Relaxed structures from a DFT study of an adlayer of atomic I on Ni/Si-terminated NiSi(111)

They can include metastable forms and reference structures, such as a clean host or a free molecule. Learned potentials proposed many of the starting structures, and made any amorphous part.

A slab (I9Ni42Si48), relaxed in rev-vdW-DF2 with the first 51 atoms held:
99
Lattice="12.2077 0 0 -3.6401 9.4845 0 0 0 25" pbc="T T F"
Si 10.925 0.632 6
Si 5.643 3.794 6
Si 0.36 6.955 6
Ni 10.224 2.833 6.214
Ni 4.942 5.995 6.214
Ni -0.341 9.156 6.214
Si 5.426 0.475 6.349
Si 0.144 3.637 6.349
Si 7.069 6.798 6.349
Si 1.746 1.488 6.425
Si 8.671 4.65 6.425
Si 3.389 7.811 6.425
Ni 3.874 2.291 6.56
Ni -1.409 5.453 6.56
Ni 5.516 8.614 6.56
Si 8.455 1.331 6.774
Si 3.172 4.492 6.774
Si -2.11 7.654 6.774
Ni 6.365 2.25 7.511
Ni 1.083 5.412 7.511
Ni 8.008 8.573 7.511
Ni -0.119 1.743 7.78
Ni 6.806 4.905 7.78
Ni 1.523 8.066 7.78
Si 9.998 2.662 8.517
Si 4.716 5.824 8.517
Si -0.567 8.985 8.517
Ni 2.372 1.702 8.731
Ni 9.297 4.863 8.731
Ni 4.015 8.025 8.731
Si 6.102 0.357 8.942
Si 4.499 2.505 8.866
Si 0.82 3.518 8.942
Si -0.783 5.667 8.866
Si 7.745 6.68 8.942
Si 6.142 8.828 8.866
Ni 8.229 1.16 9.077
Ni 2.947 4.321 9.077
Ni -2.336 7.483 9.077
Si 0.603 0.2 9.291
Si 7.528 3.361 9.291
Si 2.246 6.522 9.291
Ni 10.721 1.119 10.028
Ni 5.438 4.28 10.028
Ni 0.156 7.441 10.028
Ni 4.236 0.612 10.296
Ni -1.046 3.773 10.296
Ni 5.879 6.934 10.296
Si 2.147 1.531 11.033
Si 9.072 4.692 11.033
Si 3.789 7.854 11.033
Ni 6.71 0.576 11.197
Ni 8.344 6.895 11.226
Ni 1.413 3.736 11.327
Si 8.852 1.368 11.386
Si 5.159 2.397 11.428
Si 3.585 4.56 11.381
Si -0.126 5.556 11.448
Si -1.7 7.71 11.395
Si 6.811 8.709 11.405
Ni 7.315 3.146 11.545
Ni 2.029 6.294 11.564
Ni -3.236 9.481 11.551
Si -0.379 2.213 11.843
Si 6.578 5.384 11.807
Si 1.321 8.54 11.812
Ni 2.816 0.005 12.693
Ni 9.722 3.133 12.668
Ni 4.447 6.327 12.748
Ni 3.286 2.663 12.819
Ni -1.994 5.83 12.792
Ni 4.925 8.959 12.79
Si 6.527 0.287 13.518
Ni 5.827 2.528 13.597
Si 8.182 6.647 13.587
Ni 7.445 8.933 13.57
Si 1.248 3.3 13.668
Ni 0.481 5.63 13.71
Si 7.877 3.65 13.814
Si 2.542 6.74 13.839
Si 0.928 0.452 13.859
Si 4.286 4.331 13.935
Si 9.523 1.144 13.959
Si -0.962 7.473 13.961
Ni 6.369 5.232 14.072
Ni 1.09 8.41 14.088
Ni -0.621 2.052 14.188
Si 4.105 1.15 14.343
Si 5.849 7.485 14.315
Si -1.401 4.297 14.361
I 1.536 4.734 15.897
I 7.904 1.846 15.978
I -2.397 8.302 16.015
I 5.445 4.58 16.399
I 1.961 8.122 16.504
I 3.45 1.589 16.745
I 9.848 4.919 16.656
I 5.831 8.132 16.748
I -0.541 1.8 16.757

A slab (I10Ni42Si48), relaxed in rev-vdW-DF2 with the first 51 atoms held:
100
Lattice="12.2077 0 0 -3.6401 9.4845 0 0 0 25" pbc="T T F"
Si 10.925 0.632 6
Si 5.643 3.794 6
Si 0.36 6.955 6
Ni 10.224 2.833 6.214
Ni 4.942 5.995 6.214
Ni -0.341 9.156 6.214
Si 5.426 0.475 6.349
Si 0.144 3.637 6.349
Si 7.069 6.798 6.349
Si 1.746 1.488 6.425
Si 8.671 4.65 6.425
Si 3.389 7.811 6.425
Ni 3.874 2.291 6.56
Ni -1.409 5.453 6.56
Ni 5.516 8.614 6.56
Si 8.455 1.331 6.774
Si 3.172 4.492 6.774
Si -2.11 7.654 6.774
Ni 6.365 2.25 7.511
Ni 1.083 5.412 7.511
Ni 8.008 8.573 7.511
Ni -0.119 1.743 7.78
Ni 6.806 4.905 7.78
Ni 1.523 8.066 7.78
Si 9.998 2.662 8.517
Si 4.716 5.824 8.517
Si -0.567 8.985 8.517
Ni 2.372 1.702 8.731
Ni 9.297 4.863 8.731
Ni 4.015 8.025 8.731
Si 6.102 0.357 8.942
Si 4.499 2.505 8.866
Si 0.82 3.518 8.942
Si -0.783 5.667 8.866
Si 7.745 6.68 8.942
Si 6.142 8.828 8.866
Ni 8.229 1.16 9.077
Ni 2.947 4.321 9.077
Ni -2.336 7.483 9.077
Si 0.603 0.2 9.291
Si 7.528 3.361 9.291
Si 2.246 6.522 9.291
Ni 10.721 1.119 10.028
Ni 5.438 4.28 10.028
Ni 0.156 7.441 10.028
Ni 4.236 0.612 10.296
Ni -1.046 3.773 10.296
Ni 5.879 6.934 10.296
Si 2.147 1.531 11.033
Si 9.072 4.692 11.033
Si 3.789 7.854 11.033
Ni 1.407 3.719 11.249
Ni 8.385 6.914 11.172
Ni 6.722 0.584 11.265
Si 8.87 1.402 11.418
Si 5.167 2.395 11.392
Si 3.563 4.536 11.391
Si -0.116 5.545 11.419
Si -1.689 7.715 11.412
Si 6.812 8.709 11.427
Ni 2.042 6.318 11.539
Ni 7.317 3.207 11.635
Ni -3.247 9.478 11.555
Si 6.648 5.409 11.752
Si -0.383 2.221 11.862
Si 1.31 8.563 11.852
Ni 2.81 -0.001 12.706
Ni 9.742 3.182 12.695
Ni 4.473 6.303 12.652
Ni 3.269 2.641 12.776
Ni -1.99 5.816 12.802
Ni 4.921 8.933 12.798
Si 8.19 6.637 13.503
Si 6.547 0.307 13.633
Ni 5.719 2.462 13.598
Si 1.224 3.431 13.612
Ni 0.538 5.727 13.581
Ni 7.402 8.9 13.603
Si 0.902 0.466 13.839
Si 2.595 6.77 13.822
Si 4.335 4.291 13.902
Ni 6.478 5.021 13.934
Si 9.451 1.182 14
Si -0.966 7.471 13.981
Si 7.826 2.992 14.084
Ni -0.635 2.041 14.181
Si 5.873 7.305 14.238
Ni 1.104 8.39 14.162
Si -1.115 4.326 14.337
Si 4.037 1.147 14.373
I 3.037 5.228 15.992
I -2.43 8.293 16.015
I 7.349 4.332 16.287
I 3.359 1.869 16.702
I -1.029 5.16 16.736
I 5.612 7.837 16.653
I 1.545 8.324 16.693
I 11.437 1.617 16.763
I 8.773 1.671 18.521
I 6.425 1.637 20.023

A slab (I10Ni42Si48), relaxed in rev-vdW-DF2 with the first 51 atoms held:
100
Lattice="12.2077 0 0 -3.6401 9.4845 0 0 0 25" pbc="T T F"
Si 10.925 0.632 6
Si 5.643 3.794 6
Si 0.36 6.955 6
Ni 10.224 2.833 6.214
Ni 4.942 5.995 6.214
Ni -0.341 9.156 6.214
Si 5.426 0.475 6.349
Si 0.144 3.637 6.349
Si 7.069 6.798 6.349
Si 1.746 1.488 6.425
Si 8.671 4.65 6.425
Si 3.389 7.811 6.425
Ni 3.874 2.291 6.56
Ni -1.409 5.453 6.56
Ni 5.516 8.614 6.56
Si 8.455 1.331 6.774
Si 3.172 4.492 6.774
Si -2.11 7.654 6.774
Ni 6.365 2.25 7.511
Ni 1.083 5.412 7.511
Ni 8.008 8.573 7.511
Ni -0.119 1.743 7.78
Ni 6.806 4.905 7.78
Ni 1.523 8.066 7.78
Si 9.998 2.662 8.517
Si 4.716 5.824 8.517
Si -0.567 8.985 8.517
Ni 2.372 1.702 8.731
Ni 9.297 4.863 8.731
Ni 4.015 8.025 8.731
Si 6.102 0.357 8.942
Si 4.499 2.505 8.866
Si 0.82 3.518 8.942
Si -0.783 5.667 8.866
Si 7.745 6.68 8.942
Si 6.142 8.828 8.866
Ni 8.229 1.16 9.077
Ni 2.947 4.321 9.077
Ni -2.336 7.483 9.077
Si 0.603 0.2 9.291
Si 7.528 3.361 9.291
Si 2.246 6.522 9.291
Ni 10.721 1.119 10.028
Ni 5.438 4.28 10.028
Ni 0.156 7.441 10.028
Ni 4.236 0.612 10.296
Ni -1.046 3.773 10.296
Ni 5.879 6.934 10.296
Si 2.147 1.531 11.033
Si 9.072 4.692 11.033
Si 3.789 7.854 11.033
Ni 6.713 0.545 11.232
Ni 1.414 3.733 11.184
Ni 8.331 6.88 11.242
Si 3.554 4.552 11.332
Si 8.855 1.345 11.404
Si -1.673 7.612 11.396
Si 5.144 2.372 11.469
Ni 7.281 3.134 11.545
Si 6.79 8.724 11.494
Si -0.119 5.536 11.556
Ni 2.009 6.306 11.56
Ni -3.237 9.457 11.603
Si -0.363 2.168 11.782
Si 6.622 5.37 11.756
Si 1.254 8.564 11.848
Ni -0.813 9.477 12.536
Ni 4.47 6.337 12.622
Ni 9.71 3.126 12.701
Ni 3.217 2.677 12.766
Ni -2.034 5.765 12.838
Ni 4.905 8.978 12.934
Si 1.163 3.323 13.484
Si 2.598 7.068 13.626
Si 6.573 0.477 13.706
Ni 5.604 2.559 13.748
Si -2.425 8.356 13.74
Ni 7.483 8.729 13.672
Si 7.772 3.333 13.816
Si 4.118 4.407 13.842
Ni 0.569 5.772 13.831
Si 8.169 6.368 13.904
Ni -0.651 1.961 13.978
Ni 6.28 5.054 13.953
Ni 0.985 8.507 14.115
Si 9.358 1.244 14.175
Si 3.779 1.148 14.331
Si 5.823 7.325 14.314
Si -1.049 4.207 14.361
Si -0.752 7.282 15.09
I 2.451 5.273 15.742
I -0.073 0.278 15.799
I 5.923 3.716 16.177
I 2.34 9.118 16.205
I 8.905 6.086 16.395
I 8.868 1.573 16.696
I 2.945 1.75 16.682
I 5.447 7.354 16.811
I -0.563 3.816 16.905
I -0.359 7.526 17.709

A slab (I10Ni42Si48), relaxed in rev-vdW-DF2 with the first 51 atoms held:
100
Lattice="12.2077 0 0 -3.6401 9.4845 0 0 0 25" pbc="T T F"
Si 10.925 0.632 6
Si 5.643 3.794 6
Si 0.36 6.955 6
Ni 10.224 2.833 6.214
Ni 4.942 5.995 6.214
Ni -0.341 9.156 6.214
Si 5.426 0.475 6.349
Si 0.144 3.637 6.349
Si 7.069 6.798 6.349
Si 1.746 1.488 6.425
Si 8.671 4.65 6.425
Si 3.389 7.811 6.425
Ni 3.874 2.291 6.56
Ni -1.409 5.453 6.56
Ni 5.516 8.614 6.56
Si 8.455 1.331 6.774
Si 3.172 4.492 6.774
Si -2.11 7.654 6.774
Ni 6.365 2.25 7.511
Ni 1.083 5.412 7.511
Ni 8.008 8.573 7.511
Ni -0.119 1.743 7.78
Ni 6.806 4.905 7.78
Ni 1.523 8.066 7.78
Si 9.998 2.662 8.517
Si 4.716 5.824 8.517
Si -0.567 8.985 8.517
Ni 2.372 1.702 8.731
Ni 9.297 4.863 8.731
Ni 4.015 8.025 8.731
Si 6.102 0.357 8.942
Si 4.499 2.505 8.866
Si 0.82 3.518 8.942
Si -0.783 5.667 8.866
Si 7.745 6.68 8.942
Si 6.142 8.828 8.866
Ni 8.229 1.16 9.077
Ni 2.947 4.321 9.077
Ni -2.336 7.483 9.077
Si 0.603 0.2 9.291
Si 7.528 3.361 9.291
Si 2.246 6.522 9.291
Ni 10.721 1.119 10.028
Ni 5.438 4.28 10.028
Ni 0.156 7.441 10.028
Ni 4.236 0.612 10.296
Ni -1.046 3.773 10.296
Ni 5.879 6.934 10.296
Si 2.147 1.531 11.033
Si 9.072 4.692 11.033
Si 3.789 7.854 11.033
Ni 6.717 0.575 11.196
Ni 1.414 3.717 11.211
Ni 8.335 6.897 11.22
Si 8.853 1.361 11.402
Si 3.553 4.502 11.396
Si -1.714 7.687 11.363
Ni 2.027 6.333 11.536
Si 6.786 8.725 11.468
Ni -3.27 9.464 11.532
Si 5.155 2.376 11.574
Ni 7.287 3.157 11.623
Si -0.086 5.518 11.553
Si -0.373 2.237 11.843
Si 6.525 5.356 11.775
Si 1.352 8.555 11.778
Ni 9.717 3.146 12.58
Ni -0.842 9.474 12.618
Ni 4.333 6.263 12.723
Ni -2.01 5.808 12.765
Ni 3.232 2.653 12.885
Ni 4.913 9.002 12.853
Si 8.142 6.465 13.503
Si 6.528 0.372 13.576
Si 0.932 0.679 13.642
Si 1.204 3.621 13.583
Ni 7.49 8.836 13.676
Si 2.406 6.448 13.934
Si -1.122 7.565 13.924
Ni 5.704 2.525 13.995
Si 7.89 3.216 14.028
Ni 6.357 5.069 13.983
Ni 1.029 8.321 13.968
Ni -0.642 2.138 14.136
Si 4.154 4.318 14.127
Ni 0.25 5.741 14.064
Si 5.797 7.337 14.117
Si 3.972 1.026 14.336
Si 9.442 1.122 14.31
Si -1.449 4.257 14.339
I 9.024 8.109 15.685
I 2.698 8.295 15.991
I 9.099 4.311 16.323
I 3.023 4.487 16.428
I 6.002 6.382 16.466
I -0.043 2.359 16.606
I 6.106 2.525 16.6
I 3.106 0.742 16.694
I -0.167 6.155 16.715
I 9.206 0.555 16.888

A slab (I10Ni42Si48), relaxed in rev-vdW-DF2 with the first 51 atoms held:
100
Lattice="12.2077 0 0 -3.6401 9.4845 0 0 0 25" pbc="T T F"
Si 10.925 0.632 6
Si 5.643 3.794 6
Si 0.36 6.955 6
Ni 10.224 2.833 6.214
Ni 4.942 5.995 6.214
Ni -0.341 9.156 6.214
Si 5.426 0.475 6.349
Si 0.144 3.637 6.349
Si 7.069 6.798 6.349
Si 1.746 1.488 6.425
Si 8.671 4.65 6.425
Si 3.389 7.811 6.425
Ni 3.874 2.291 6.56
Ni -1.409 5.453 6.56
Ni 5.516 8.614 6.56
Si 8.455 1.331 6.774
Si 3.172 4.492 6.774
Si -2.11 7.654 6.774
Ni 6.365 2.25 7.511
Ni 1.083 5.412 7.511
Ni 8.008 8.573 7.511
Ni -0.119 1.743 7.78
Ni 6.806 4.905 7.78
Ni 1.523 8.066 7.78
Si 9.998 2.662 8.517
Si 4.716 5.824 8.517
Si -0.567 8.985 8.517
Ni 2.372 1.702 8.731
Ni 9.297 4.863 8.731
Ni 4.015 8.025 8.731
Si 6.102 0.357 8.942
Si 4.499 2.505 8.866
Si 0.82 3.518 8.942
Si -0.783 5.667 8.866
Si 7.745 6.68 8.942
Si 6.142 8.828 8.866
Ni 8.229 1.16 9.077
Ni 2.947 4.321 9.077
Ni -2.336 7.483 9.077
Si 0.603 0.2 9.291
Si 7.528 3.361 9.291
Si 2.246 6.522 9.291
Ni 10.721 1.119 10.028
Ni 5.438 4.28 10.028
Ni 0.156 7.441 10.028
Ni 4.236 0.612 10.296
Ni -1.046 3.773 10.296
Ni 5.879 6.934 10.296
Si 2.147 1.531 11.033
Si 9.072 4.692 11.033
Si 3.789 7.854 11.033
Ni 1.426 3.721 11.202
Ni 8.334 6.882 11.225
Ni 6.7 0.548 11.291
Si -1.719 7.715 11.341
Si 8.87 1.363 11.384
Si 3.549 4.555 11.378
Si 5.1 2.397 11.491
Si -0.136 5.537 11.503
Ni 1.987 6.338 11.533
Si 6.83 8.716 11.459
Ni 7.263 3.138 11.599
Ni -3.256 9.48 11.551
Si -0.378 2.256 11.825
Si 6.54 5.357 11.764
Si 1.318 8.564 11.873
Ni 9.709 3.166 12.646
Ni 2.813 0.005 12.661
Ni 4.393 6.302 12.722
Ni -2.052 5.851 12.785
Ni 5.02 8.928 12.826
Ni 3.192 2.682 12.882
Si 8.085 6.471 13.525
Si 0.931 0.75 13.642
Si 7.007 0.889 13.604
Si 1.208 3.671 13.574
Ni 7.483 8.862 13.712
Ni 5.582 2.626 13.773
Ni 0.288 5.765 13.847
Si 2.429 6.489 13.816
Si 7.848 3.372 13.896
Si -1.227 7.591 13.912
Ni 6.289 5.047 13.97
Ni -0.632 2.245 14.091
Si 4.004 4.427 14.116
Ni 0.933 8.251 14.146
Si 9.501 1.203 14.206
Si 4.057 1.048 14.336
Si 5.853 7.312 14.317
Si -1.49 4.355 14.416
I 2.933 8.801 15.713
I -3.095 8.563 15.752
I 6.329 3.365 16.162
I 0.121 6.849 16.325
I 0.156 2.701 16.493
I 3.195 4.891 16.527
I 9.431 4.943 16.564
I 3.456 1.145 16.811
I 9.152 1.17 16.801
I 6.061 7.091 16.878
